Relaxed structures: La0.5Bi0.5ScO3/K0.5Na0.5SbO3 on GdScO3(001)

Each layer is strained to the substrate's lattice, and an alloy is one ordered cell. In a superlattice, the layers' middles were held while the interfaces relaxed.

A superlattice of the two layers (Bi6K5La7Na6O72Sb11Sc13), relaxed in r2SCAN:
120
Lattice="5.601 0 0 0 5.601 0 0 0 48.2464" pbc="T T T"
Sc 2.846 2.791 0.053
O 4.616 3.886 0.175
O 0.214 0.247 1.934
K 2.847 5.539 1.936
O 2.522 2.697 2.005
Na 0.045 2.717 2.112
O 4.354 4.063 3.635
Sb 0.002 0.002 3.913
O 4.097 1.291 3.864
Sb 2.786 2.8 3.909
O 1.502 4.324 3.949
O 1.223 1.557 4.217
K 2.777 0.033 5.849
Na 5.547 2.863 5.855
O 3.09 2.95 5.854
O 5.42 5.331 5.866
O 1.243 1.557 7.513
Sb 0 0 7.801
O 4.088 1.287 7.802
Sb 2.8 2.8 7.801
O 1.513 4.314 7.801
O 4.358 4.044 8.09
O 0.163 0.278 9.752
O 2.522 2.638 9.752
Na 0.052 2.749 9.752
K 2.83 5.572 9.752
O 4.358 4.044 11.413
Sb 0 0 11.702
O 4.088 1.287 11.702
Sb 2.8 2.8 11.702
O 1.513 4.314 11.702
O 1.243 1.557 11.991
K 2.771 0.029 13.652
Na 5.549 2.852 13.652
O 3.079 2.963 13.652
O 5.438 5.323 13.652
O 1.244 1.546 15.311
O 4.1 1.306 15.644
Sb 2.789 2.8 15.598
O 1.49 4.294 15.574
Sb 5.597 5.593 15.598
O 4.335 4.056 15.879
Na 0.039 2.701 17.425
K 2.813 5.554 17.523
O 0.212 0.262 17.55
O 2.45 2.67 17.556
O 4.444 3.963 19.067
O 4.01 1.171 19.449
Sb 2.861 2.806 19.489
Sb 5.59 5.561 19.494
O 1.635 4.391 19.676
O 1.295 1.502 19.866
O 3.191 2.884 21.392
O 5.269 5.349 21.393
Na 0.007 2.908 21.597
La 2.749 0.174 21.655
O 1.199 1.606 23.069
O 1.785 4.546 23.319
Sc 2.753 2.788 23.523
Sc 0.054 5.599 23.554
O 3.886 1.057 23.723
O 4.484 3.914 24.036
Bi 5.553 2.655 25.539
O 0.488 0.153 25.591
O 2.218 2.896 25.585
La 2.862 5.391 25.565
O 4.511 3.891 27.123
O 3.86 1.064 27.308
Sc 0.004 0.005 27.639
Sc 2.81 2.796 27.639
O 1.745 4.522 27.97
O 1.119 1.689 28.165
La 2.752 0.213 29.691
O 3.409 2.688 29.703
Bi 0.063 2.983 29.69
O 5.097 5.423 29.702
O 1.105 1.699 31.247
O 1.738 4.526 31.418
Sc 0 0 31.759
Sc 2.8 2.8 31.759
O 3.863 1.075 32.099
O 4.496 3.902 32.27
O 0.507 0.175 33.82
Bi 5.544 2.617 33.82
O 2.197 2.915 33.82
La 2.851 5.387 33.82
O 4.496 3.902 35.369
O 3.863 1.075 35.54
Sc 0 0 35.881
Sc 2.8 2.8 35.881
O 1.738 4.526 36.221
O 1.105 1.699 36.392
La 2.75 0.214 37.942
O 3.404 2.686 37.942
Bi 0.057 2.984 37.942
O 5.094 5.426 37.942
O 1.108 1.698 39.487
O 1.743 4.529 39.671
Sc 0 0.003 39.988
Sc 2.803 2.799 39.993
O 3.87 1.08 40.345
O 4.496 3.907 40.522
O 0.497 0.167 42.046
O 2.202 2.897 42.045
Bi 5.545 2.63 42.061
La 2.857 5.382 42.062
O 4.51 3.882 43.632
O 3.859 1.043 43.86
Sc 2.756 2.788 44.105
Sc 0.037 5.595 44.064
O 1.773 4.552 44.349
O 1.114 1.666 44.616
La 2.742 0.191 46.089
O 3.284 2.798 46.149
O 5.241 5.322 46.195
Bi 5.504 2.963 46.278
O 1.197 1.494 47.766
O 1.611 4.439 47.887
O 4.035 1.089 48.144
Sb 0.009 5.569 48.231
